Relaxed structures: I4/mcm Mo5Si3(110) on P-3m1 BaMg2Sb2(0001)

3 cells of Mo5Si3(110) on 5 of BaMg2Sb2(0001), with [001] along [11-20]; the film is strained by +1.2% and −2.4% in the plane and +0.4% along its normal. The learned potential PET-MAD placed the film on the substrate, for up to three pairs of terminations. DFT then relaxed up to 6 Å on each side of the interface, with the rest of the substrate held and the rest of the film rigid, and the same atoms of each slab alone.

The interface (15 Ba, 30 Mg, 60 Mo, 30 Sb and 36 Si atoms), relaxed in r2SCAN+rVV10:
171
Lattice="4.7759 0 0 -2.3879 20.6802 0 0 0 50.4" pbc="T T F"
Mg 2.384 1.381 6.893
Mg -0.004 5.517 6.893
Mg 2.384 9.653 6.893
Mg -0.004 13.789 6.893
Mg 2.384 17.925 6.893
Sb -0.002 2.758 7.426
Sb 2.386 6.894 7.426
Sb -0.002 11.03 7.426
Sb 2.386 15.166 7.426
Sb -0.002 19.302 7.426
Ba 0.001 0.003 9.731
Ba 2.389 4.139 9.731
Ba 0.001 8.275 9.731
Ba 2.389 12.412 9.731
Ba 0.001 16.547 9.731
Sb 2.388 1.379 11.913
Sb 0 5.515 11.913
Sb 2.388 9.651 11.913
Sb 0 13.787 11.913
Sb 2.388 17.923 11.913
Mg 0 2.757 12.791
Mg 2.388 6.893 12.791
Mg 0 11.029 12.791
Mg 2.388 15.165 12.791
Mg 0 19.302 12.791
Mg 2.388 1.379 14.809
Mg 0 5.515 14.809
Mg 2.388 9.651 14.809
Mg 0 13.787 14.809
Mg 2.388 17.923 14.809
Sb 0 2.757 15.687
Sb 2.388 6.893 15.687
Sb 0 11.029 15.687
Sb 2.388 15.165 15.687
Sb 0 19.302 15.687
Ba 0 0 17.875
Ba 2.388 4.136 17.875
Ba 0 8.272 17.875
Ba 2.388 12.408 17.875
Ba 0 16.544 17.875
Sb 2.388 1.379 20.062
Sb 0 5.515 20.062
Sb 2.388 9.651 20.062
Sb 0 13.787 20.062
Sb 2.388 17.923 20.062
Mg 0 2.757 20.94
Mg 2.388 6.893 20.94
Mg 0 11.029 20.94
Mg 2.388 15.165 20.94
Mg 0 19.302 20.94
Mg 2.388 1.379 22.958
Mg 0 5.515 22.958
Mg 2.388 9.651 22.958
Mg 0 13.787 22.958
Mg 2.388 17.923 22.958
Sb 0 2.757 23.836
Sb 2.388 6.893 23.836
Sb 0 11.029 23.836
Sb 2.388 15.165 23.836
Sb 0 19.302 23.836
Ba 2.367 20.676 25.948
Ba 0.152 8.288 26.039
Ba 2.319 12.518 26
Ba -0.12 16.49 25.974
Ba 2.524 4.119 26.159
Sb 2.143 17.854 28.106
Sb 2.403 1.221 28.231
Sb 2.669 9.873 28.15
Sb -0.323 13.95 28.312
Sb 0.367 5.575 28.457
Mg -0.215 19.18 28.558
Mg 0.268 11.158 28.769
Mg 2.849 7.278 29.07
Mg 2.006 15.318 29.254
Mg -0.023 2.141 29.374
Si 3.195 5.41 31.043
Mo 0.78 6.787 31.049
Mo 3.154 10.864 30.983
Si 0.951 12.316 31.026
Mo -1.417 13.438 31.026
Mo 0.929 18.045 30.996
Si -1.526 19.262 30.977
Mo 0.78 20.602 30.977
Mo 0.841 4.211 31.096
Mo 0.81 9.821 31.942
Mo -1.488 16.822 31.943
Mo 0.826 1.009 31.963
Mo 3.204 3.02 31.965
Mo 3.2 7.846 31.983
Mo 0.908 14.709 31.959
Si 3.242 0.852 33.299
Si 0.83 3.121 33.35
Si 3.247 9.997 33.324
Mo -0.318 12.298 33.339
Si -1.517 14.618 33.252
Si 0.862 16.907 33.253
Mo -0.35 19.24 33.336
Mo 2.057 19.219 33.331
Mo -0.371 5.43 33.366
Mo 2.031 5.433 33.373
Si 0.83 7.729 33.374
Mo 2.05 12.278 33.361
Mo 0.843 0.959 34.622
Mo 3.225 2.985 34.637
Mo 0.849 9.883 34.625
Mo 0.868 14.747 34.596
Mo -1.516 16.774 34.59
Mo 3.23 7.863 34.651
Si 3.223 5.422 35.637
Si 0.852 12.314 35.629
Si -1.536 19.201 35.619
Mo 0.84 4.045 35.733
Mo 0.838 6.795 35.749
Mo 3.244 10.935 35.736
Mo -1.523 13.705 35.688
Mo 0.86 17.813 35.694
Mo 0.844 20.585 35.718
Si 2.044 1.974 36.723
Si 4.432 1.973 36.722
Si -0.344 8.867 36.723
Si 2.044 8.867 36.722
Si -0.344 15.76 36.722
Si 2.044 15.76 36.723
Mo 3.238 4.055 37.732
Mo 3.239 6.786 37.728
Mo 0.85 10.949 37.732
Mo 0.851 13.68 37.728
Mo -1.538 17.842 37.732
Mo -1.537 20.573 37.728
Si 0.85 5.421 37.846
Si 3.238 12.315 37.846
Si 0.85 19.208 37.846
Mo 3.24 0.957 38.77
Mo 0.851 2.992 38.769
Mo 0.852 7.851 38.77
Mo 3.239 9.885 38.769
Mo -1.536 14.744 38.77
Mo 0.851 16.778 38.769
Si 0.853 0.858 40.13
Si 3.234 3.091 40.132
Mo -0.342 5.419 40.125
Mo 2.04 5.422 40.125
Si 3.241 7.751 40.13
Si 0.846 9.985 40.132
Mo -0.348 12.316 40.125
Mo 2.046 12.313 40.125
Si 0.853 14.644 40.13
Si -1.542 16.878 40.132
Mo -0.342 19.206 40.125
Mo 2.04 19.209 40.125
Mo 3.24 0.926 41.512
Mo 0.848 3.023 41.513
Mo 0.852 7.819 41.512
Mo 3.236 9.917 41.513
Mo -1.536 14.713 41.512
Mo 0.848 16.81 41.513
Mo 3.24 4.066 42.492
Si 0.852 5.421 42.52
Mo 3.238 6.783 42.494
Mo 0.852 10.96 42.492
Si 3.24 12.315 42.52
Mo 0.85 13.677 42.494
Mo -1.536 17.853 42.492
Si 0.852 19.208 42.52
Mo -1.538 20.57 42.494
Si 2.04 1.976 43.537
Si 4.43 1.979 43.544
Si -0.348 8.869 43.537
Si 2.042 8.872 43.544
Si -0.346 15.766 43.544
Si 2.04 15.762 43.537

The strained slab of I4/mcm Mo5Si3(110) alone (60 Mo and 36 Si atoms), relaxed in r2SCAN+rVV10:
96
Lattice="4.7759 0 0 -2.3879 20.6802 0 0 0 25.92" pbc="T T F"
Si 3.242 5.43 6.579
Si 0.854 12.323 6.579
Si -1.534 19.217 6.579
Mo 0.854 4.183 6.824
Mo 0.855 6.676 6.824
Mo 3.242 11.076 6.824
Mo -1.534 13.569 6.824
Mo 0.854 17.97 6.824
Mo 0.855 20.463 6.824
Mo 0.854 0.967 7.718
Mo 3.242 2.999 7.718
Mo 3.242 7.861 7.718
Mo 0.854 9.893 7.718
Mo 0.854 14.754 7.718
Mo -1.534 16.786 7.718
Si 3.242 0.857 9.058
Si 0.853 3.11 9.058
Mo -0.353 5.43 9.055
Mo 2.06 5.429 9.055
Si 0.854 7.75 9.058
Si 3.241 10.003 9.058
Mo -0.328 12.323 9.055
Mo 2.035 12.323 9.055
Si -1.534 14.644 9.058
Si 0.853 16.896 9.058
Mo -0.353 19.217 9.055
Mo 2.06 19.216 9.055
Mo 0.853 0.97 10.372
Mo 3.242 2.996 10.373
Mo 3.241 7.863 10.372
Mo 0.854 9.89 10.373
Mo 0.853 14.757 10.372
Mo -1.534 16.783 10.373
Mo 0.854 4.048 11.44
Si 3.242 5.429 11.352
Mo 0.853 6.812 11.439
Mo 3.242 10.941 11.44
Si 0.854 12.323 11.352
Mo -1.535 13.705 11.439
Mo 0.854 17.835 11.44
Si -1.534 19.216 11.352
Mo 0.853 20.598 11.439
Si 2.047 1.983 12.458
Si 4.436 1.982 12.457
Si -0.341 8.876 12.458
Si 2.048 8.876 12.457
Si -0.34 15.769 12.457
Si 2.047 15.769 12.458
Mo 3.241 4.064 13.468
Mo 3.242 6.795 13.464
Mo 0.853 10.958 13.468
Mo 0.854 13.689 13.464
Mo -1.535 17.851 13.468
Mo -1.534 20.582 13.464
Si 0.853 5.43 13.581
Si 3.241 12.324 13.581
Si 0.853 19.217 13.581
Mo 3.243 0.966 14.505
Mo 0.854 3.001 14.504
Mo 0.855 7.86 14.505
Mo 3.242 9.894 14.504
Mo -1.533 14.753 14.505
Mo 0.854 16.787 14.504
Si 0.856 0.867 15.866
Si 3.237 3.1 15.867
Mo -0.339 5.428 15.861
Mo 2.043 5.431 15.86
Si 3.244 7.76 15.866
Si 0.85 9.994 15.867
Mo -0.345 12.325 15.86
Mo 2.049 12.322 15.861
Si 0.856 14.653 15.866
Si -1.538 16.887 15.867
Mo -0.339 19.215 15.861
Mo 2.043 19.218 15.86
Mo 3.244 0.935 17.248
Mo 0.852 3.032 17.249
Mo 0.856 7.828 17.248
Mo 3.24 9.926 17.249
Mo -1.532 14.722 17.248
Mo 0.851 16.819 17.249
Mo 3.244 4.075 18.228
Mo 3.241 6.792 18.229
Mo 0.856 10.969 18.228
Mo 0.853 13.685 18.229
Mo -1.532 17.862 18.228
Mo -1.535 20.579 18.229
Si 0.856 5.43 18.255
Si 3.244 12.323 18.255
Si 0.856 19.217 18.255
Si 2.044 1.985 19.272
Si 4.433 1.988 19.28
Si -0.344 8.878 19.272
Si 2.045 8.881 19.28
Si -0.343 15.775 19.28
Si 2.044 15.771 19.272

The interface (15 Ba, 30 Mg, 60 Mo, 30 Sb and 36 Si atoms), relaxed in r2SCAN+rVV10:
171
Lattice="4.7759 0 0 -2.3879 20.6802 0 0 0 50.4" pbc="T T F"
Mg 2.384 1.381 6.775
Mg -0.004 5.517 6.775
Mg 2.384 9.653 6.775
Mg -0.004 13.789 6.775
Mg 2.384 17.925 6.775
Sb -0.002 2.758 7.308
Sb 2.386 6.894 7.308
Sb -0.002 11.03 7.308
Sb 2.386 15.166 7.308
Sb -0.002 19.302 7.308
Ba 0.001 0.003 9.613
Ba 2.389 4.139 9.613
Ba 0.001 8.275 9.613
Ba 2.389 12.412 9.613
Ba 0.001 16.547 9.613
Sb 2.388 1.379 11.796
Sb 0 5.515 11.796
Sb 2.388 9.651 11.796
Sb 0 13.787 11.796
Sb 2.388 17.923 11.796
Mg 0 2.757 12.673
Mg 2.388 6.893 12.673
Mg 0 11.029 12.673
Mg 2.388 15.165 12.673
Mg 0 19.302 12.673
Mg 2.388 1.379 14.691
Mg 0 5.515 14.691
Mg 2.388 9.651 14.691
Mg 0 13.787 14.691
Mg 2.388 17.923 14.691
Sb 0 2.757 15.569
Sb 2.388 6.893 15.569
Sb 0 11.029 15.569
Sb 2.388 15.165 15.569
Sb 0 19.302 15.569
Ba 0 0 17.757
Ba 2.388 4.136 17.757
Ba 0 8.272 17.757
Ba 2.388 12.408 17.757
Ba 0 16.544 17.757
Sb 2.388 1.379 19.944
Sb 0 5.515 19.944
Sb 2.388 9.651 19.944
Sb 0 13.787 19.944
Sb 2.388 17.923 19.944
Mg 0 2.757 20.822
Mg 2.388 6.893 20.822
Mg 0 11.029 20.822
Mg 2.388 15.165 20.822
Mg 0 19.302 20.822
Mg 2.388 1.379 22.84
Mg 0 5.515 22.84
Mg 2.388 9.651 22.84
Mg 0 13.787 22.84
Mg 2.388 17.923 22.84
Sb 0 2.757 23.718
Sb 2.388 6.893 23.718
Sb 0 11.029 23.718
Sb 2.388 15.165 23.718
Sb 0 19.302 23.718
Ba -0.111 16.491 25.829
Ba -2.229 20.642 25.779
Ba 2.222 12.524 25.865
Ba 2.568 4.143 26.024
Ba 0.092 8.281 25.987
Sb 2.212 17.93 27.652
Sb 2.885 1.052 28.145
Sb 2.495 9.931 28.101
Sb -0.756 14.032 28.327
Sb 0.451 5.559 28.475
Mg -0.191 18.989 28.739
Mg 0.073 11.288 29.015
Mg 2.856 7.164 29.097
Mg 1.569 15.656 29.226
Mg 1.445 2.868 29.438
Si 3.875 2.148 30.308
Si 1.342 9.047 30.292
Si -0.793 16.048 30.31
Mo 0.267 6.931 31.148
Mo 2.674 0.044 31.192
Mo 0.165 4.328 31.23
Mo 2.72 11.131 31.23
Si 0.433 12.623 31.235
Mo 2.845 13.884 31.208
Si -2.076 19.37 31.161
Si 2.6 5.565 31.3
Mo 0.341 18.039 31.323
Mo 2.715 7.994 32.146
Mo 0.244 10.171 32.148
Mo 0.353 1.078 32.162
Mo 2.619 3.202 32.202
Mo 0.456 14.96 32.219
Mo 2.67 16.978 32.243
Si 2.716 1.044 33.539
Si 0.296 7.954 33.521
Si 2.685 10.164 33.542
Mo -0.84 12.49 33.55
Si 0.288 3.264 33.557
Mo 1.464 5.616 33.592
Mo 3.861 5.608 33.579
Mo 1.543 12.505 33.568
Si 2.782 14.802 33.568
Si 0.317 17.085 33.605
Mo -0.874 19.406 33.559
Mo 1.528 19.411 33.584
Mo 0.325 1.143 34.906
Mo 2.693 3.176 34.916
Mo 2.697 8.042 34.886
Mo 0.309 10.061 34.897
Mo 0.343 14.924 34.91
Mo 2.719 16.965 34.903
Si 2.703 5.613 35.859
Si 0.317 12.492 35.852
Si -2.054 19.397 35.86
Mo 2.706 0.087 35.963
Mo 0.322 4.242 35.966
Mo 0.318 6.98 35.963
Mo 2.71 11.136 35.966
Mo 2.706 13.874 35.963
Mo 0.322 18.029 35.966
Si 1.514 2.164 36.975
Si 3.902 2.164 36.974
Si -0.874 9.058 36.975
Si 1.514 9.058 36.974
Si -0.874 15.951 36.974
Si 1.514 15.951 36.975
Mo 0.321 0.084 37.981
Mo 2.708 4.246 37.985
Mo 2.709 6.977 37.981
Mo 0.32 11.14 37.985
Mo 0.321 13.87 37.981
Mo -2.068 18.033 37.985
Si 0.32 5.612 38.098
Si 2.708 12.506 38.098
Si 0.32 19.399 38.098
Mo 2.71 1.151 39.03
Mo 0.319 3.181 39.029
Mo 0.322 8.044 39.03
Mo 2.707 10.074 39.029
Mo 2.71 14.938 39.03
Mo 0.319 16.967 39.029
Si 0.35 1.044 40.371
Si 2.676 3.287 40.373
Mo 1.505 5.608 40.38
Mo 3.909 5.613 40.38
Si 2.738 7.938 40.371
Si 0.288 10.18 40.373
Mo -0.883 12.502 40.38
Mo 1.521 12.507 40.38
Si 0.35 14.831 40.371
Si 2.675 17.074 40.373
Mo -0.866 19.4 40.38
Mo 1.505 19.395 40.38
Mo 2.787 1.129 41.753
Mo 0.241 3.201 41.76
Mo 0.399 8.022 41.753
Mo 2.629 10.094 41.76
Mo 2.787 14.915 41.753
Mo 0.241 16.988 41.76
Mo 0.363 0.109 42.696
Mo 2.682 4.237 42.693
Mo 2.751 7.003 42.696
Mo 0.294 11.13 42.693
Mo 0.363 13.896 42.696
Mo 2.681 18.023 42.693
Si 0.329 5.612 42.753
Si 2.716 12.505 42.753
Si 0.329 19.399 42.753
Si 1.522 2.171 43.664
Si -0.866 9.065 43.664
Si 1.522 15.958 43.664

The strained slab of I4/mcm Mo5Si3(110) alone (60 Mo and 36 Si atoms), relaxed in r2SCAN+rVV10:
96
Lattice="4.7759 0 0 -2.3879 20.6802 0 0 0 26.88" pbc="T T F"
Si 3.93 2.161 6.746
Si 1.542 9.055 6.746
Si -0.846 15.948 6.746
Si 2.737 5.608 7.595
Si 0.349 12.502 7.595
Si -2.039 19.395 7.595
Mo 2.772 0.116 7.752
Mo 0.314 4.205 7.752
Mo 0.384 7.009 7.752
Mo 2.702 11.099 7.752
Mo 2.772 13.903 7.752
Mo 0.314 17.992 7.752
Mo 0.451 1.158 8.658
Mo 2.634 3.165 8.659
Mo 2.839 8.051 8.658
Mo 0.246 10.058 8.659
Mo 0.451 14.945 8.658
Mo 2.634 16.952 8.659
Mo 1.559 5.617 10.016
Mo 3.914 5.599 10.017
Mo -0.829 12.51 10.016
Mo 1.526 12.492 10.017
Mo -0.862 19.386 10.017
Mo 1.559 19.404 10.016
Si 2.768 1.027 10.051
Si 0.317 3.296 10.052
Si 0.38 7.92 10.051
Si 2.705 10.19 10.052
Si 2.768 14.813 10.051
Si 0.317 17.083 10.052
Mo 0.359 1.138 11.356
Mo 2.726 3.184 11.357
Mo 2.747 8.032 11.356
Mo 0.338 10.077 11.357
Mo 0.359 14.925 11.356
Mo 2.726 16.971 11.357
Si 2.737 5.607 12.32
Si 0.349 12.501 12.32
Si -2.039 19.394 12.32
Mo 2.735 0.083 12.426
Mo 0.35 4.238 12.429
Mo 0.347 6.976 12.426
Mo 2.738 11.132 12.429
Mo 2.735 13.869 12.426
Mo 0.351 18.025 12.429
Si 1.542 2.16 13.438
Si 3.93 2.16 13.437
Si -0.846 9.053 13.438
Si 1.543 9.053 13.437
Si -0.845 15.947 13.437
Si 1.542 15.947 13.438
Mo 0.349 0.079 14.443
Mo 2.736 4.242 14.447
Mo 2.737 6.973 14.443
Mo 0.348 11.135 14.447
Mo 0.349 13.866 14.443
Mo -2.04 18.029 14.447
Si 0.348 5.608 14.561
Si 2.736 12.501 14.561
Si 0.348 19.395 14.561
Mo 2.739 1.147 15.493
Mo 0.348 3.176 15.491
Mo 0.351 8.04 15.493
Mo 2.736 10.07 15.491
Mo 2.739 14.933 15.493
Mo 0.348 16.963 15.491
Si 0.379 1.04 16.834
Si 2.704 3.283 16.836
Mo 1.533 5.604 16.843
Mo 3.938 5.609 16.843
Si 2.767 7.933 16.834
Si 0.316 10.176 16.836
Mo -0.855 12.497 16.843
Mo 1.55 12.502 16.843
Si 0.379 14.827 16.834
Si 2.704 17.069 16.836
Mo -0.838 19.396 16.843
Mo 1.533 19.391 16.843
Mo 2.815 1.124 18.216
Mo 0.27 3.196 18.223
Mo 0.427 8.018 18.216
Mo 2.658 10.09 18.223
Mo 2.815 14.911 18.216
Mo 0.27 16.983 18.223
Mo 0.392 0.105 19.158
Mo 2.71 4.232 19.156
Si 0.357 5.608 19.216
Mo 2.78 6.998 19.158
Mo 0.322 11.126 19.156
Si 2.745 12.501 19.216
Mo 0.392 13.892 19.158
Mo -2.066 18.019 19.156
Si 0.357 19.395 19.216
Si 1.551 2.167 20.127
Si -0.837 9.06 20.127
Si 1.55 15.954 20.127

The interface (15 Ba, 30 Mg, 60 Mo, 30 Sb and 36 Si atoms), relaxed in r2SCAN+rVV10:
171
Lattice="4.7759 0 0 -2.3879 20.6802 0 0 0 50.4" pbc="T T F"
Mg 2.384 1.381 6.942
Mg -0.004 5.517 6.942
Mg 2.384 9.653 6.942
Mg -0.004 13.789 6.942
Mg 2.384 17.925 6.942
Sb -0.002 2.758 7.476
Sb 2.386 6.894 7.476
Sb -0.002 11.03 7.476
Sb 2.386 15.166 7.476
Sb -0.002 19.302 7.476
Ba 0.001 0.003 9.78
Ba 2.389 4.139 9.78
Ba 0.001 8.275 9.78
Ba 2.389 12.412 9.78
Ba 0.001 16.547 9.78
Sb 2.388 1.379 11.963
Sb 0 5.515 11.963
Sb 2.388 9.651 11.963
Sb 0 13.787 11.963
Sb 2.388 17.923 11.963
Mg 0 2.757 12.84
Mg 2.388 6.893 12.84
Mg 0 11.029 12.84
Mg 2.388 15.165 12.84
Mg 0 19.302 12.84
Mg 2.388 1.379 14.858
Mg 0 5.515 14.858
Mg 2.388 9.651 14.858
Mg 0 13.787 14.858
Mg 2.388 17.923 14.858
Sb 0 2.757 15.736
Sb 2.388 6.893 15.736
Sb 0 11.029 15.736
Sb 2.388 15.165 15.736
Sb 0 19.302 15.736
Ba 0 0 17.924
Ba 2.388 4.136 17.924
Ba 0 8.272 17.924
Ba 2.388 12.408 17.924
Ba 0 16.544 17.924
Sb 2.388 1.379 20.112
Sb 0 5.515 20.112
Sb 2.388 9.651 20.112
Sb 0 13.787 20.112
Sb 2.388 17.923 20.112
Mg 0 2.757 20.989
Mg 2.388 6.893 20.989
Mg 0 11.029 20.989
Mg 2.388 15.165 20.989
Mg 0 19.302 20.989
Mg 2.388 1.379 23.007
Mg 0 5.515 23.007
Mg 2.388 9.651 23.007
Mg 0 13.787 23.007
Mg 2.388 17.923 23.007
Sb 0 2.757 23.885
Sb 2.388 6.893 23.885
Sb 0 11.029 23.885
Sb 2.388 15.165 23.885
Sb 0 19.302 23.885
Ba -0.005 8.335 25.942
Ba 2.438 4.103 26.037
Ba 2.364 12.383 25.998
Ba -0.1 16.515 26.049
Ba -2.31 20.66 26.25
Sb 2.367 9.715 27.97
Sb 0.065 5.535 28.146
Sb -0.061 13.664 28.165
Sb 2.094 17.8 28.309
Mg 2.417 7.047 28.536
Sb 2.655 1.416 28.699
Mg 2.286 15.109 28.949
Mg -0.033 10.669 29.221
Mg 0.263 2.942 29.358
Mg -0.367 18.314 29.653
Si 0.553 6.583 30.835
Si 0.549 13.405 30.809
Si 0.619 20.504 30.83
Si -1.802 20.431 30.914
Si 2.919 6.614 31.019
Si 2.937 13.386 30.964
Mo 1.773 18.258 31.705
Mo 1.774 1.853 31.829
Si 4.124 3.157 31.939
Mo -0.616 8.712 31.92
Si 1.77 10.028 31.882
Si -0.617 16.865 31.924
Mo 1.741 4.516 31.968
Mo -0.619 11.352 31.981
Mo 1.765 15.478 31.958
Mo 4.161 0.726 32.942
Mo -0.624 5.539 32.931
Mo -0.616 14.497 32.895
Mo -0.612 19.34 32.902
Mo 1.741 7.662 32.964
Mo 1.745 12.402 32.954
Si 1.757 0.827 34.247
Si 1.77 19.212 34.218
Mo 0.551 3.132 34.274
Mo 2.949 3.135 34.274
Si 1.759 5.46 34.293
Si -0.653 7.714 34.283
Mo 0.556 10.021 34.297
Mo 2.928 10.028 34.287
Si -0.646 12.348 34.301
Si 1.766 14.6 34.288
Mo -1.811 16.916 34.255
Mo 0.566 16.921 34.253
Mo 4.138 0.68 35.624
Mo -0.634 5.57 35.631
Mo 1.75 7.59 35.638
Mo 1.752 12.459 35.627
Mo -0.632 14.489 35.625
Mo -0.631 19.362 35.601
Si 4.141 3.13 36.564
Si 1.753 10.024 36.564
Si -0.635 16.917 36.564
Mo 1.755 1.761 36.682
Mo 1.751 4.499 36.679
Mo -0.633 8.654 36.682
Mo -0.637 11.392 36.679
Mo 1.755 15.548 36.682
Mo 1.751 18.286 36.679
Si 0.559 6.576 37.691
Si 2.947 6.576 37.69
Si 0.559 13.47 37.69
Si 2.947 13.47 37.691
Si -1.829 20.363 37.69
Si 0.559 20.363 37.691
Mo 4.142 1.763 38.696
Mo 4.143 4.5 38.694
Mo 1.754 8.656 38.696
Mo 1.755 11.393 38.694
Mo -0.634 15.55 38.696
Mo -0.633 18.287 38.694
Si 1.753 3.132 38.781
Si -0.635 10.025 38.781
Si 1.753 16.919 38.781
Mo 1.754 0.707 39.748
Mo 1.755 5.556 39.748
Mo -0.634 7.6 39.748
Mo -0.633 12.449 39.748
Mo 1.754 14.494 39.748
Mo 1.755 19.343 39.748
Si 4.139 0.791 41.085
Mo 0.569 3.13 41.084
Mo 2.937 3.133 41.084
Si 4.141 5.473 41.084
Si 1.751 7.685 41.085
Mo 0.549 10.027 41.084
Mo 2.957 10.023 41.084
Si 1.753 12.366 41.084
Si -0.637 14.578 41.085
Mo -1.839 16.92 41.084
Mo 0.569 16.917 41.084
Si -0.635 19.26 41.084
Mo 1.755 0.764 42.44
Mo 1.755 5.503 42.44
Mo -0.633 7.657 42.44
Mo -0.633 12.396 42.44
Mo 1.755 14.551 42.44
Mo 1.755 19.29 42.44
Mo 4.141 1.883 43.299
Mo 4.144 4.393 43.299
Mo 1.753 8.777 43.299
Mo 1.756 11.286 43.299
Mo -0.634 15.67 43.299
Mo -0.632 18.179 43.299
Si 1.755 3.131 43.506
Si -0.633 10.025 43.506
Si 1.755 16.918 43.506

The strained slab of I4/mcm Mo5Si3(110) alone (60 Mo and 36 Si atoms), relaxed in r2SCAN+rVV10:
96
Lattice="4.7759 0 0 -2.3879 20.6802 0 0 0 25.92" pbc="T T F"
Si 0.545 6.56 6.683
Si 2.933 6.56 6.689
Si 0.545 13.453 6.689
Si 2.933 13.453 6.683
Si -1.843 20.347 6.689
Si 0.545 20.346 6.683
Si 4.128 3.113 7.62
Si 1.74 10.006 7.62
Si -0.648 16.899 7.62
Mo 1.74 1.759 7.727
Mo 1.74 4.467 7.727
Mo -0.648 8.652 7.727
Mo -0.648 11.36 7.727
Mo 1.74 15.546 7.727
Mo 1.74 18.254 7.727
Mo 4.127 0.723 8.704
Mo 4.128 5.503 8.705
Mo 1.739 7.616 8.704
Mo 1.74 12.396 8.705
Mo -0.649 14.51 8.704
Mo -0.648 19.289 8.705
Mo 0.533 3.113 10.044
Mo 2.946 3.112 10.044
Mo 0.558 10.006 10.044
Mo 2.921 10.006 10.044
Mo -1.83 16.899 10.044
Mo 0.533 16.9 10.044
Si 1.739 0.798 10.058
Si 1.74 5.428 10.058
Si -0.649 7.692 10.058
Si -0.648 12.321 10.058
Si 1.739 14.585 10.058
Si 1.74 19.215 10.058
Mo 4.128 0.671 11.396
Mo 4.127 5.554 11.395
Mo 1.74 7.565 11.396
Mo 1.739 12.448 11.395
Mo -0.648 14.458 11.396
Mo -0.649 19.341 11.395
Si 4.128 3.112 12.339
Si 1.74 10.006 12.339
Si -0.648 16.899 12.339
Mo 1.741 1.743 12.457
Mo 1.738 4.481 12.455
Mo -0.646 8.637 12.457
Mo -0.65 11.375 12.455
Mo 1.741 15.53 12.457
Mo 1.738 18.268 12.455
Si 0.545 6.559 13.467
Si 2.933 6.559 13.465
Si 0.546 13.452 13.465
Si 2.933 13.452 13.467
Si -1.842 20.345 13.465
Si 0.545 20.346 13.467
Mo 4.129 1.745 14.471
Mo 4.129 4.482 14.469
Mo 1.741 8.639 14.471
Mo 1.741 11.376 14.469
Mo -0.647 15.532 14.471
Mo -0.647 18.269 14.469
Si 1.739 3.114 14.556
Si -0.649 10.008 14.556
Si 1.739 16.901 14.556
Mo 1.741 0.689 15.523
Mo 1.741 5.538 15.524
Mo -0.647 7.583 15.523
Mo -0.647 12.432 15.524
Mo 1.741 14.476 15.523
Mo 1.741 19.325 15.524
Si 4.125 0.774 16.86
Mo 0.556 3.112 16.859
Mo 2.924 3.116 16.86
Si 4.128 5.455 16.859
Si 1.737 7.667 16.86
Mo 0.536 10.009 16.86
Mo 2.944 10.006 16.859
Si 1.74 12.349 16.859
Si -0.651 14.561 16.86
Mo -1.852 16.902 16.86
Mo 0.556 16.899 16.859
Si -0.648 19.242 16.859
Mo 1.742 0.746 18.216
Mo 1.741 5.485 18.215
Mo -0.646 7.64 18.216
Mo -0.647 12.379 18.215
Mo 1.742 14.533 18.216
Mo 1.741 19.272 18.215
Mo 4.128 1.866 19.074
Mo 4.131 4.375 19.075
Mo 1.74 8.759 19.074
Mo 1.743 11.268 19.075
Mo -0.648 15.652 19.074
Mo -0.645 18.162 19.075
Si 1.742 3.114 19.281
Si -0.646 10.007 19.281
Si 1.742 16.901 19.281
